Relaxed point defects in BaZnBiAs (I4/mmm)

Each is one defect in a periodic cell, named by the atoms that it adds and removes. Nearby atoms may have rearranged, and its site needn't be the most stable one. Unless it was free, the lattice is the bulk crystal's, which may come from another functional.

One interstitial S atom (As16Ba16Bi16SZn16), relaxed in r2SCAN+rVV10 with the lattice free:
65
Lattice="0 8.8356 0.0001 -8.8382 -8.8355 -0.0014 -17.68 -17.6711 23.3539" pbc="T T T"
Ba -8.851 -4.425 2.836
Ba -4.432 -0.007 2.837
Ba -8.851 -8.843 2.891
Ba -4.432 -4.425 2.852
As -11.094 -11.086 4.358
As -11.095 -6.6 4.358
As -6.608 -6.6 4.359
As -6.607 -2.25 4.359
Zn -11.233 -8.842 5.704
Zn -8.85 -6.461 5.705
Zn -8.852 -2.389 5.705
Zn -6.469 -0.008 5.705
Zn -11.111 -4.426 5.827
Zn -6.591 -4.424 5.828
Zn -4.431 -2.266 5.828
Zn -4.433 2.251 5.828
As -8.851 -8.843 6.674
As -13.27 -8.843 7.238
As -8.851 -4.425 7.24
As -13.27 -13.26 7.276
Ba -15.502 -15.492 8.868
Ba -15.502 -11.029 8.868
Ba -11.039 -11.029 8.869
S -8.852 -8.843 8.919
Ba -11.04 -6.657 8.869
Bi -17.691 -15.326 11.829
Bi -15.343 -13.261 11.771
Bi -17.69 -11.195 11.829
Bi -13.272 -10.917 11.766
Bi -13.271 -6.769 11.766
Bi -11.199 -4.425 11.771
Bi -15.602 -8.842 11.859
Bi -10.94 -8.843 11.859
Ba -19.907 -19.898 14.703
Ba -19.907 -15.458 14.703
Ba -15.475 -15.458 14.704
Ba -15.475 -11.063 14.704
As -17.691 -17.678 16.169
As -17.691 -13.26 16.181
As -13.272 -13.261 16.188
As -13.272 -8.843 16.177
Zn -22.109 -19.88 17.569
Zn -19.896 -17.677 17.562
Zn -22.111 -15.476 17.569
Zn -17.69 -15.474 17.565
Zn -19.897 -13.261 17.571
Zn -15.485 -13.26 17.572
Zn -17.692 -11.047 17.565
Zn -15.486 -8.844 17.563
As -19.9 -19.885 18.958
As -19.9 -15.472 18.958
As -15.483 -15.472 18.958
As -15.483 -11.049 18.958
Ba -22.111 -22.096 20.417
Ba -22.111 -17.678 20.427
Ba -17.692 -17.678 20.435
Ba -17.692 -13.261 20.427
Bi -26.396 -24.308 23.331
Bi -24.32 -21.962 23.309
Bi -21.977 -19.888 23.31
Bi -24.323 -17.813 23.332
Bi -19.899 -17.544 23.333
Bi -22.246 -15.468 23.31
Bi -19.902 -13.395 23.31
Bi -17.827 -11.049 23.333
